Relaxed structures: Im-3m Na(110) on Pmmn RuB2(100)

9 cells of Na(110) on 6 of RuB2(100), with [3-3-1] along [01-2]; the film is strained by +3.4% and −2.3% in the plane and +0.7% along its normal. The learned potential PET-MAD placed the film on the substrate, for up to three pairs of terminations. DFT then relaxed up to 6 Å on each side of the interface, with the rest of the substrate held and the rest of the film rigid, and the same atoms of each slab alone.

The interface (B96Na36Ru48), relaxed in r2SCAN+rVV10:
180
Lattice="8.0754 4.6449 0 -8.0754 9.2898 0 0 0 34.56" pbc="T T F"
B -2.551 3.806 6.805
B 1.487 3.806 6.805
B 5.525 3.806 6.805
B -2.553 5.495 6.803
B 1.485 5.495 6.803
B 5.522 5.495 6.803
B -6.589 8.451 6.805
B -2.551 8.451 6.805
B 1.487 8.451 6.805
B -6.591 10.14 6.803
B -2.553 10.14 6.803
B 1.484 10.14 6.803
Ru -0.581 4.648 6.869
Ru 3.456 4.648 6.869
Ru 7.494 4.648 6.869
Ru -4.619 9.293 6.869
Ru -0.581 9.293 6.869
Ru 3.456 9.293 6.869
Ru 0.655 2.326 8.057
B -1.418 3.224 8.093
B 2.62 3.224 8.093
B -1.419 6.071 8.096
B 2.619 6.071 8.096
B 6.656 6.071 8.096
Ru -3.382 6.971 8.057
Ru 0.655 6.971 8.057
Ru 4.693 6.971 8.057
B -5.455 7.868 8.093
B -1.418 7.868 8.093
B 2.62 7.868 8.093
B -5.457 10.716 8.096
B -1.419 10.716 8.096
B 2.619 10.716 8.096
Ru -3.382 11.616 8.057
Ru 0.655 11.616 8.057
B -1.418 12.513 8.093
B 1.493 0.909 9.548
B -2.543 3.738 9.55
B 1.494 3.738 9.55
B 5.532 3.738 9.55
B -2.544 5.554 9.548
B 1.493 5.554 9.548
B 5.531 5.554 9.548
B -6.581 8.383 9.55
B -2.543 8.383 9.55
B 1.494 8.383 9.55
B -2.544 10.199 9.548
B 1.493 10.199 9.548
Ru -0.589 4.648 9.613
Ru 3.449 4.648 9.613
Ru 7.487 4.648 9.613
Ru -4.627 9.293 9.613
Ru -0.589 9.293 9.613
Ru 3.449 9.293 9.613
Ru 0.618 2.324 10.977
B -1.458 3.237 10.987
B 2.58 3.237 10.987
B -1.46 6.054 10.989
B 2.578 6.054 10.989
B 6.616 6.054 10.989
Ru -3.42 6.969 10.977
Ru 0.618 6.969 10.977
Ru 4.656 6.969 10.977
B -5.495 7.882 10.987
B -1.458 7.882 10.987
B 2.58 7.882 10.987
B -5.497 10.699 10.989
B -1.46 10.699 10.989
B 2.578 10.699 10.989
Ru -3.42 11.614 10.977
Ru 0.618 11.614 10.977
B -1.458 12.527 10.987
B 1.462 0.918 12.422
B -2.575 3.728 12.425
B 1.462 3.73 12.422
B 5.5 3.729 12.422
B -2.576 5.563 12.424
B 1.462 5.564 12.425
B 5.5 5.565 12.425
B -6.614 8.373 12.422
B -2.575 8.372 12.424
B 1.463 8.372 12.425
B -2.576 10.207 12.423
B 1.462 10.207 12.423
Ru -0.615 4.645 12.461
Ru 3.423 4.646 12.46
Ru 7.46 4.645 12.46
Ru -4.653 9.29 12.458
Ru -0.615 9.289 12.459
Ru 3.423 9.289 12.46
Ru 0.584 2.323 13.794
Ru -3.453 6.965 13.798
Ru 0.584 6.966 13.802
Ru 4.621 6.968 13.802
Ru -3.453 11.612 13.796
Ru 0.584 11.611 13.796
B -1.492 3.237 13.877
B 2.546 3.238 13.873
B -1.493 6.046 13.878
B 2.545 6.048 13.879
B 6.582 6.05 13.877
B -5.53 7.88 13.871
B -1.492 7.88 13.875
B 2.545 7.881 13.877
B -5.53 10.695 13.873
B -1.493 10.693 13.874
B 2.545 10.692 13.876
B -1.493 12.526 13.873
B 1.42 0.904 15.308
B -2.616 3.733 15.322
B 1.421 3.736 15.314
B 5.457 3.737 15.313
B -2.616 5.548 15.318
B 1.422 5.551 15.321
B 5.459 5.553 15.321
B -6.656 8.381 15.31
B -2.615 8.377 15.317
B 1.422 8.376 15.322
B -2.616 10.192 15.309
B 1.421 10.192 15.313
Ru -0.647 4.64 15.38
Ru 3.39 4.643 15.377
Ru 7.427 4.642 15.373
Ru -4.683 9.284 15.368
Ru -0.646 9.283 15.374
Ru 3.391 9.283 15.378
Ru 0.556 2.317 16.556
Ru -3.482 6.961 16.561
Ru 0.557 6.961 16.573
Ru 4.594 6.965 16.573
Ru -3.483 11.605 16.558
Ru 0.554 11.61 16.558
B 2.51 1.455 16.679
B -1.524 3.176 16.698
B 2.514 3.17 16.677
B -1.527 6.103 16.697
B 2.513 6.106 16.698
B 6.55 6.107 16.697
B -5.565 7.824 16.677
B -1.526 7.817 16.695
B 2.513 7.82 16.7
B -1.525 10.748 16.678
B 2.511 10.753 16.68
B -1.526 12.464 16.678
Na -7.605 9.308 18.249
Na -3.49 9.264 18.242
Na 0.529 4.624 18.257
Na 4.534 4.644 18.252
Na -3.544 4.652 18.261
Na 0.53 9.282 18.25
Na 2.569 2.25 19.325
Na -5.635 7.03 19.328
Na -1.534 11.605 19.322
Na -1.589 2.327 19.506
Na -1.496 6.958 19.492
Na 2.493 6.963 19.528
Na 1.028 3.83 21.93
Na -4.054 5.454 21.924
Na -7.396 9.136 21.932
Na -3.668 9.447 21.928
Na 0.149 9.85 21.947
Na 4.926 4.082 21.953
Na -0.494 1.372 24.946
Na 3.096 1.888 24.946
Na -3.185 4.469 24.946
Na 0.404 4.985 24.946
Na 3.993 5.501 24.946
Na -5.877 7.565 24.946
Na -2.288 8.082 24.946
Na 1.301 8.598 24.946
Na -1.391 11.694 24.946
Na -1.839 2.925 27.922
Na 1.75 3.441 27.922
Na 5.339 3.957 27.922
Na -4.531 6.021 27.922
Na -0.942 6.537 27.922
Na 2.647 7.053 27.922
Na -7.223 9.118 27.922
Na -3.634 9.634 27.922
Na -0.045 10.15 27.922

The strained slab of Im-3m Na(110) alone (Na36), relaxed in r2SCAN+rVV10:
36
Lattice="8.0754 4.6449 0 -8.0754 9.2898 0 0 0 22.4" pbc="T T F"
Na -0.546 1.299 6.785
Na 3.043 1.833 6.764
Na -3.232 4.404 6.767
Na 0.355 4.917 6.773
Na 3.941 5.442 6.769
Na -5.928 7.506 6.763
Na -2.334 8.01 6.776
Na 1.256 8.531 6.767
Na -1.439 11.619 6.771
Na -1.89 2.869 9.7
Na 1.706 3.377 9.701
Na 5.306 3.9 9.694
Na -4.578 5.962 9.692
Na -0.981 6.469 9.703
Na 2.598 6.989 9.698
Na -7.249 9.05 9.704
Na -3.676 9.578 9.693
Na -0.087 10.077 9.7
Na -0.525 1.318 12.661
Na 3.064 1.834 12.661
Na -3.217 4.415 12.661
Na 0.372 4.931 12.661
Na 3.961 5.447 12.661
Na -5.909 7.511 12.661
Na -2.32 8.027 12.661
Na 1.27 8.543 12.661
Na -1.422 11.64 12.661
Na -1.871 2.87 15.637
Na 1.718 3.386 15.637
Na 5.308 3.903 15.637
Na -4.562 5.967 15.637
Na -0.973 6.483 15.637
Na 2.616 6.999 15.637
Na -7.254 9.064 15.637
Na -3.665 9.58 15.637
Na -0.076 10.096 15.637
